Relaxed structures from a DFT study of Pt(MeCp)Me3 adsorbed on hydroxylated monoclinic HfO2(-111), with 2.3 terminal OH and 2.3 bridging OH per nm²

They can include metastable forms and reference structures, such as a clean host or a free molecule. Learned potentials proposed many of the starting structures, and made any amorphous part.

A slab (C9H28Hf36O78Pt), relaxed in r2SCAN+rVV10 with the first 45 atoms held:
152
Lattice="11.8704 0 0 -4.9449 11.0328 0 0 0 32" pbc="T T F"
H 5.751 0.775 5.004
H 0.148 4.439 5
H 6.411 8.122 5.001
O 6.536 0.742 5.556
O 0.933 4.409 5.553
O 7.196 8.091 5.554
H 7.313 2.317 5.789
H 1.708 5.995 5.787
H -3.897 9.674 5.787
O 7.827 3.063 6.194
O 2.221 6.74 6.193
O -3.384 10.418 6.194
O 10.59 0.437 6.717
O 4.985 4.115 6.717
O -0.62 7.793 6.717
O 4.18 0.523 6.891
O -1.425 4.201 6.891
O 4.84 7.878 6.891
O 1.743 1.992 7.309
Hf 9.5 2.307 7.263
O 8.008 5.67 7.308
Hf 3.895 5.984 7.263
O 2.403 9.348 7.307
Hf -1.71 9.662 7.263
Hf 6.26 0.164 7.485
O 8.253 0.694 7.528
Hf 3.756 2.563 7.468
Hf 0.655 3.841 7.484
O 2.648 4.372 7.528
Hf -1.849 6.241 7.467
Hf 6.92 7.519 7.484
O -2.957 8.05 7.527
Hf 4.416 9.918 7.467
Hf 0.508 0.409 7.787
Hf 6.774 4.087 7.787
Hf 1.168 7.764 7.787
O 5.817 2.115 8.188
O 0.213 5.793 8.187
O 6.478 9.47 8.187
O -0.555 2.245 8.378
O 5.71 5.923 8.378
O 0.104 9.6 8.378
O 8.502 3.201 8.729
O 2.897 6.879 8.728
O -2.708 10.556 8.728
O 3.699 2.768 9.435
O -1.903 6.449 9.437
O 4.359 10.12 9.433
O 6.614 0.146 9.784
O 1.006 3.831 9.79
O 7.277 7.503 9.791
O 0.205 0.301 9.94
O 6.471 3.976 9.938
O 0.866 7.654 9.94
Hf 5.492 1.977 10.294
Hf -0.118 5.658 10.304
Hf 6.153 9.332 10.294
Hf 5.998 5.955 10.54
Hf 0.394 9.632 10.546
O 4.226 0.414 10.615
Hf -0.27 2.283 10.559
O -1.383 4.091 10.613
O 4.884 7.769 10.614
O 9.626 1.677 10.678
O 4.019 5.36 10.673
O -1.582 9.038 10.681
Hf -2.699 10.854 10.747
Hf 8.515 3.488 10.754
Hf 2.905 7.171 10.752
Hf 8.361 0.115 10.985
Hf 2.755 3.8 10.984
Hf -2.84 7.474 10.994
O 1.769 1.802 11.345
O 8.038 5.466 11.354
O 2.432 9.147 11.358
O 7.235 1.946 11.503
O 1.628 5.629 11.514
O -3.971 9.311 11.502
O 4.555 3.008 11.847
O 5.209 10.357 11.844
O -1.052 6.676 11.868
O -0.282 2.554 12.594
O 5.979 6.211 12.569
O 0.39 9.898 12.576
O 8.81 3.5 12.926
O 3.2 7.199 12.923
O -2.401 10.888 12.909
O 2.435 3.665 13.083
O -3.186 7.348 13.085
O 3.087 11.011 13.084
Hf 1.475 1.683 13.495
Hf 7.733 5.351 13.486
Hf 2.131 9.035 13.514
O 6.258 8.744 13.742
O 5.606 1.398 13.751
Hf 7.598 1.922 13.803
Hf 4.5 3.211 13.809
O -0.005 5.069 13.812
Hf 1.986 5.602 13.814
Hf -1.115 6.894 13.847
Hf -3.617 9.293 13.787
Hf 5.157 10.563 13.806
O 0.243 0.094 13.979
O 6.514 3.772 14.02
Hf 5.005 7.146 14.029
O 0.91 7.451 14.008
Hf -0.598 10.829 14.031
Hf -1.264 3.464 14.099
O 9.672 1.547 14.415
O 4.069 5.248 14.419
O -1.553 8.948 14.391
O -2.368 5.341 14.504
O 3.273 1.664 14.566
O 3.924 9.016 14.577
O 0.479 2.67 15.081
O 6.695 6.4 15.095
O 1.078 10.071 15.103
H 0.994 3.4 15.504
H 7.219 7.162 15.454
H 1.596 10.817 15.503
O 7.334 1.343 15.746
O -3.911 8.728 15.736
O 1.744 5.003 15.755
H 8.161 1.265 16.229
H 2.564 4.969 16.256
H -1.9 7.121 16.267
H -3.111 8.723 16.268
H -0.808 4.241 16.381
H -0.308 6.254 16.393
H 9.315 3.726 16.47
H 6.542 4.675 16.779
C -1.106 6.774 16.934
C -1.635 3.938 17.029
H -0.663 7.636 17.434
H -1.321 3.048 17.577
H 7.152 3.242 17.623
H 7.317 7.111 17.662
C 6.705 4.228 17.76
H 0.571 5.004 18.128
H 5.729 4.074 18.232
Pt -2.032 5.517 18.293
C 7.733 6.506 18.454
C 7.544 5.113 18.615
C -0.104 5.188 18.962
H 0.231 6.07 19.509
C 8.57 6.984 19.521
H -0.112 4.322 19.626
H -3 8.007 19.686
C 8.281 4.712 19.785
H 8.318 3.712 20.191
C 8.883 5.873 20.348
H -2.363 5.896 21.228

A slab (C9H28Hf36O78Pt), relaxed in r2SCAN+rVV10 with the first 45 atoms held:
152
Lattice="11.8704 0 0 -4.9449 11.0328 0 0 0 32" pbc="T T F"
H 5.751 0.775 5.004
H 0.148 4.439 5
H 6.411 8.122 5.001
O 6.536 0.742 5.556
O 0.933 4.409 5.553
O 7.196 8.091 5.554
H 7.313 2.317 5.789
H 1.708 5.995 5.787
H -3.897 9.674 5.787
O 7.827 3.063 6.194
O 2.221 6.74 6.193
O -3.384 10.418 6.194
O 10.59 0.437 6.717
O 4.985 4.115 6.717
O -0.62 7.793 6.717
O 4.18 0.523 6.891
O -1.425 4.201 6.891
O 4.84 7.878 6.891
O 1.743 1.992 7.309
Hf 9.5 2.307 7.263
O 8.008 5.67 7.308
Hf 3.895 5.984 7.263
O 2.403 9.348 7.307
Hf -1.71 9.662 7.263
Hf 6.26 0.164 7.485
O 8.253 0.694 7.528
Hf 3.756 2.563 7.468
Hf 0.655 3.841 7.484
O 2.648 4.372 7.528
Hf -1.849 6.241 7.467
Hf 6.92 7.519 7.484
O -2.957 8.05 7.527
Hf 4.416 9.918 7.467
Hf 0.508 0.409 7.787
Hf 6.774 4.087 7.787
Hf 1.168 7.764 7.787
O 5.817 2.115 8.188
O 0.213 5.793 8.187
O 6.478 9.47 8.187
O -0.555 2.245 8.378
O 5.71 5.923 8.378
O 0.104 9.6 8.378
O 8.502 3.201 8.729
O 2.897 6.879 8.728
O -2.708 10.556 8.728
O 3.699 2.767 9.435
O -1.905 6.446 9.437
O 4.357 10.12 9.433
O 6.614 0.145 9.786
O 1.006 3.829 9.79
O 7.275 7.502 9.789
O 0.204 0.301 9.94
O 6.471 3.976 9.938
O 0.866 7.653 9.939
Hf 5.492 1.977 10.295
Hf -0.116 5.656 10.301
Hf 6.151 9.332 10.294
Hf 5.997 5.954 10.54
Hf 0.393 9.63 10.547
O 4.227 0.413 10.617
Hf -0.27 2.281 10.562
O -1.382 4.09 10.616
O 4.883 7.767 10.616
O 9.626 1.677 10.679
O 4.018 5.359 10.672
O -1.583 9.036 10.677
Hf -2.699 10.852 10.747
Hf 8.515 3.488 10.754
Hf 2.904 7.17 10.752
Hf 8.359 0.114 10.986
Hf 2.754 3.799 10.986
Hf -2.844 7.474 10.989
O 1.771 1.799 11.345
O 8.037 5.466 11.354
O 2.431 9.145 11.358
O 7.236 1.947 11.504
O 1.627 5.628 11.513
O -3.973 9.31 11.5
O 4.555 3.008 11.847
O 5.207 10.355 11.843
O -1.051 6.679 11.862
O -0.281 2.548 12.595
O 5.977 6.207 12.569
O 0.385 9.889 12.579
O 8.81 3.503 12.931
O 3.196 7.196 12.925
O -2.4 10.88 12.91
O 2.434 3.663 13.084
O -3.187 7.348 13.079
O 3.082 11.007 13.085
Hf 1.475 1.677 13.493
Hf 7.733 5.351 13.488
Hf 2.131 9.031 13.514
O 5.605 1.393 13.748
O 6.257 8.739 13.742
Hf 7.599 1.921 13.803
Hf 4.5 3.208 13.809
O -0.008 5.067 13.804
Hf 1.984 5.599 13.821
Hf -1.115 6.895 13.833
Hf -3.619 9.288 13.791
Hf 5.156 10.56 13.805
O 0.243 0.089 13.979
O 6.512 3.772 14.021
Hf 5.003 7.143 14.03
O 0.907 7.449 14.015
Hf -0.598 10.825 14.033
Hf -1.262 3.465 14.102
O 9.67 1.537 14.403
O 4.065 5.245 14.422
O -1.553 8.938 14.402
O -2.365 5.351 14.506
O 3.274 1.659 14.565
O 3.923 9.013 14.577
O 0.485 2.665 15.076
O 6.691 6.396 15.092
O 1.08 10.072 15.105
H 0.993 3.394 15.507
H 7.215 7.155 15.459
H 1.594 10.817 15.507
O -3.91 8.723 15.739
O 7.328 1.379 15.755
O 1.729 5.012 15.762
H 8.148 1.298 16.249
H 9.441 3.477 16.322
H -0.796 4.31 16.346
H 2.541 4.98 16.275
H -3.1 8.709 16.257
H -1.998 7.028 16.364
H -0.392 6.287 16.711
C -1.586 3.831 16.932
H 6.825 4.67 16.961
C -1.315 6.683 17.145
H -1.151 2.979 17.455
H 7.289 7.197 17.701
H -1.055 7.526 17.789
C 7.236 4.982 17.91
Pt -2.351 5.247 18.212
C 7.472 6.318 18.304
H 0.278 4.936 18.515
H 7.593 3.054 19.008
C 7.654 4.132 18.992
C -0.559 5.008 19.21
C 8.046 6.31 19.616
H -0.616 4.092 19.802
H -0.404 5.864 19.869
C 8.131 4.947 20.052
H 8.309 7.177 20.203
H 8.932 3.435 21.337
C 8.626 4.48 21.377
H 9.478 5.073 21.714
H 7.841 4.571 22.132

A slab (C9H28Hf36O78Pt), relaxed in r2SCAN+rVV10 with the first 45 atoms held:
152
Lattice="11.8704 0 0 -4.9449 11.0328 0 0 0 32" pbc="T T F"
H 5.751 0.775 5.004
H 0.148 4.439 5
H 6.411 8.122 5.001
O 6.536 0.742 5.556
O 0.933 4.409 5.553
O 7.196 8.091 5.554
H 7.313 2.317 5.789
H 1.708 5.995 5.787
H -3.897 9.674 5.787
O 7.827 3.063 6.194
O 2.221 6.74 6.193
O -3.384 10.418 6.194
O 10.59 0.437 6.717
O 4.985 4.115 6.717
O -0.62 7.793 6.717
O 4.18 0.523 6.891
O -1.425 4.201 6.891
O 4.84 7.878 6.891
O 1.743 1.992 7.309
Hf 9.5 2.307 7.263
O 8.008 5.67 7.308
Hf 3.895 5.984 7.263
O 2.403 9.348 7.307
Hf -1.71 9.662 7.263
Hf 6.26 0.164 7.485
O 8.253 0.694 7.528
Hf 3.756 2.563 7.468
Hf 0.655 3.841 7.484
O 2.648 4.372 7.528
Hf -1.849 6.241 7.467
Hf 6.92 7.519 7.484
O -2.957 8.05 7.527
Hf 4.416 9.918 7.467
Hf 0.508 0.409 7.787
Hf 6.774 4.087 7.787
Hf 1.168 7.764 7.787
O 5.817 2.115 8.188
O 0.213 5.793 8.187
O 6.478 9.47 8.187
O -0.555 2.245 8.378
O 5.71 5.923 8.378
O 0.104 9.6 8.378
O 8.502 3.201 8.729
O 2.897 6.879 8.728
O -2.708 10.556 8.728
O 3.696 2.765 9.434
O -1.907 6.441 9.435
O 4.359 10.117 9.433
O 6.613 0.145 9.786
O 1.008 3.825 9.788
O 7.273 7.503 9.791
O 0.205 0.297 9.937
O 6.47 3.982 9.941
O 0.866 7.652 9.938
Hf 5.491 1.978 10.294
Hf -0.113 5.654 10.295
Hf 6.153 9.329 10.293
Hf -0.268 2.275 10.546
Hf 0.391 9.63 10.542
O 4.224 0.412 10.616
O -1.379 4.091 10.623
Hf 5.994 5.959 10.574
O 4.885 7.768 10.618
O 9.625 1.682 10.673
O 4.02 5.356 10.683
O -1.587 9.035 10.674
Hf 8.509 3.498 10.75
Hf 2.912 7.169 10.755
Hf -2.7 10.848 10.751
Hf 8.361 0.121 10.979
Hf 2.754 3.792 10.984
Hf -2.851 7.474 10.987
O 1.768 1.789 11.355
O 8.032 5.474 11.358
O 2.433 9.143 11.355
O 7.235 1.957 11.495
O 1.633 5.629 11.509
O -3.977 9.305 11.511
O 4.548 3.003 11.84
O -1.05 6.685 11.844
O 5.22 10.361 11.842
O -0.283 2.521 12.579
O 5.979 6.231 12.612
O 0.379 9.886 12.569
O 8.805 3.518 12.919
O 3.21 7.193 12.944
O -2.408 10.875 12.922
O 8.026 0 13.062
O 2.417 3.646 13.078
O -3.172 7.339 13.085
Hf 1.471 1.677 13.514
Hf 7.729 5.357 13.506
Hf 2.126 9.033 13.498
O 5.598 1.384 13.734
O -0.003 5.064 13.739
Hf 7.59 1.926 13.799
Hf 4.494 3.204 13.802
Hf 1.996 5.594 13.796
Hf -1.104 6.882 13.806
O 6.266 8.748 13.811
Hf -3.613 9.278 13.812
Hf 5.16 10.581 13.798
O 0.252 0.092 14.019
Hf -1.259 3.468 14.034
O 6.508 3.764 14.001
O 0.91 7.439 14.018
Hf -0.598 10.821 14.03
Hf 4.992 7.167 14.127
O 9.66 1.57 14.419
O 4.06 5.206 14.391
O -1.528 8.919 14.402
O 3.918 9.067 14.498
O 3.264 1.659 14.576
O -2.335 5.338 14.567
O 0.413 2.707 15.102
O 6.74 6.364 15.102
O 1.078 10.069 15.094
H 0.929 3.463 15.494
H 7.272 7.094 15.501
H 1.599 10.827 15.476
O 7.298 1.324 15.732
O 1.707 4.982 15.732
O -3.81 8.69 15.761
H 2.515 4.874 16.24
H -2.962 8.639 16.211
H 8.096 1.284 16.265
H 4.642 6.146 16.692
H 10.029 0.34 16.834
H 2.114 7.099 16.936
C 4.354 7.176 16.856
C 3.023 7.673 17.054
H 6.333 8.245 17.104
C 5.255 8.264 17.159
C 3.103 9.034 17.425
C 4.488 9.408 17.477
H 2.264 9.693 17.586
C 5.027 10.771 17.751
H 6.039 10.722 18.153
H 9.342 0.282 18.458
Pt 4.101 7.758 19.125
H 5.933 5.946 19.488
H 2.854 5.557 19.801
H 1.774 6.96 20.004
C 5.587 6.757 20.131
C 2.782 6.58 20.173
H 6.413 7.442 20.33
H 4.824 9.76 20.619
C 4.07 8.984 20.767
H 3.081 9.436 20.847
H 5.232 6.341 21.073
H 2.993 6.587 21.241
H 4.293 8.44 21.683

A slab (C9H28Hf36O78Pt), relaxed in r2SCAN+rVV10 with the first 45 atoms held:
152
Lattice="11.8704 0 0 -4.9449 11.0328 0 0 0 32" pbc="T T F"
H 5.751 0.775 5.004
H 0.148 4.439 5
H 6.411 8.122 5.001
O 6.536 0.742 5.556
O 0.933 4.409 5.553
O 7.196 8.091 5.554
H 7.313 2.317 5.789
H 1.708 5.995 5.787
H -3.897 9.674 5.787
O 7.827 3.063 6.194
O 2.221 6.74 6.193
O -3.384 10.418 6.194
O 10.59 0.437 6.717
O 4.985 4.115 6.717
O -0.62 7.793 6.717
O 4.18 0.523 6.891
O -1.425 4.201 6.891
O 4.84 7.878 6.891
O 1.743 1.992 7.309
Hf 9.5 2.307 7.263
O 8.008 5.67 7.308
Hf 3.895 5.984 7.263
O 2.403 9.348 7.307
Hf -1.71 9.662 7.263
Hf 6.26 0.164 7.485
O 8.253 0.694 7.528
Hf 3.756 2.563 7.468
Hf 0.655 3.841 7.484
O 2.648 4.372 7.528
Hf -1.849 6.241 7.467
Hf 6.92 7.519 7.484
O -2.957 8.05 7.527
Hf 4.416 9.918 7.467
Hf 0.508 0.409 7.787
Hf 6.774 4.087 7.787
Hf 1.168 7.764 7.787
O 5.817 2.115 8.188
O 0.213 5.793 8.187
O 6.478 9.47 8.187
O -0.555 2.245 8.378
O 5.71 5.923 8.378
O 0.104 9.6 8.378
O 8.502 3.201 8.729
O 2.897 6.879 8.728
O -2.708 10.556 8.728
O 3.697 2.766 9.434
O -1.904 6.451 9.44
O 4.361 10.121 9.434
O 6.613 0.145 9.783
O 1.005 3.831 9.789
O 7.279 7.503 9.793
O 0.205 0.298 9.938
O 6.47 3.977 9.938
O 0.866 7.654 9.941
Hf 5.49 1.976 10.295
Hf -0.122 5.662 10.31
Hf 6.156 9.33 10.297
Hf -0.267 2.278 10.542
Hf 5.999 5.957 10.543
Hf 0.394 9.631 10.546
O 4.224 0.413 10.618
O -1.383 4.091 10.62
O 4.885 7.769 10.612
O 9.626 1.679 10.675
O 4.019 5.36 10.675
O -1.582 9.037 10.684
Hf 8.51 3.491 10.751
Hf 2.908 7.173 10.75
Hf -2.7 10.85 10.751
Hf 8.362 0.116 10.983
Hf 2.754 3.796 10.983
Hf -2.839 7.471 11.006
O 1.768 1.797 11.351
O 8.034 5.47 11.356
O 2.434 9.148 11.355
O 7.233 1.944 11.499
O 1.631 5.63 11.513
O -3.97 9.305 11.509
O 4.55 3.009 11.845
O 5.212 10.36 11.848
O -1.055 6.675 11.88
O -0.277 2.539 12.574
O 5.98 6.218 12.573
O 0.394 9.901 12.573
O 8.794 3.503 12.909
O 3.202 7.206 12.92
O -2.414 10.896 12.918
O 2.424 3.658 13.081
O -3.186 7.334 13.103
O 3.088 11.014 13.084
Hf 1.469 1.683 13.51
Hf 7.727 5.352 13.499
Hf 2.133 9.036 13.509
O 5.595 1.397 13.736
O 6.254 8.749 13.746
Hf 7.589 1.925 13.8
Hf 4.493 3.214 13.808
O -0.004 5.07 13.785
Hf 1.99 5.606 13.793
Hf -3.619 9.286 13.81
Hf 5.155 10.565 13.812
Hf -1.124 6.889 13.877
O 0.24 0.097 14.006
Hf -1.266 3.461 14.031
O 6.505 3.771 14.009
Hf 5.009 7.147 14.04
O 0.912 7.454 14.019
Hf -0.604 10.832 14.02
O 9.662 1.567 14.413
O 4.062 5.248 14.4
O -1.544 8.948 14.368
O -2.364 5.303 14.535
O 3.262 1.67 14.574
O 3.921 9.02 14.579
O 0.411 2.705 15.104
O 6.688 6.388 15.101
O 1.079 10.083 15.1
H 0.94 3.446 15.498
H 7.207 7.142 15.492
H 1.595 10.841 15.491
O 7.303 1.339 15.733
O 1.742 4.985 15.728
O -3.89 8.68 15.728
H -0.058 6.035 16.172
H 8.097 1.289 16.271
H 2.539 4.955 16.263
H -3.119 8.621 16.304
H 0.209 8.683 16.622
C -0.742 6.66 16.741
H 8.693 4.685 16.883
C -0.532 8.039 17.072
H -1.573 4.052 17.301
C 9.525 4.773 17.586
C -1.807 6.162 17.576
H 2.381 7.101 17.907
C -1.465 8.401 18.073
C -2.243 7.233 18.391
H -1.578 9.379 18.516
H 0.991 4.415 18.573
H 9.162 4.497 18.576
Pt 0.011 6.801 18.935
C 2.013 7.26 18.924
H -3.042 7.182 19.116
H 2.146 8.307 19.199
C 0.574 4.898 19.461
H 2.577 6.633 19.614
H -0.312 4.353 19.792
H 1.315 4.89 20.26
C 0.08 7.177 20.954
H -0.176 8.226 21.114
H 1.072 6.987 21.363
H -0.644 6.54 21.464
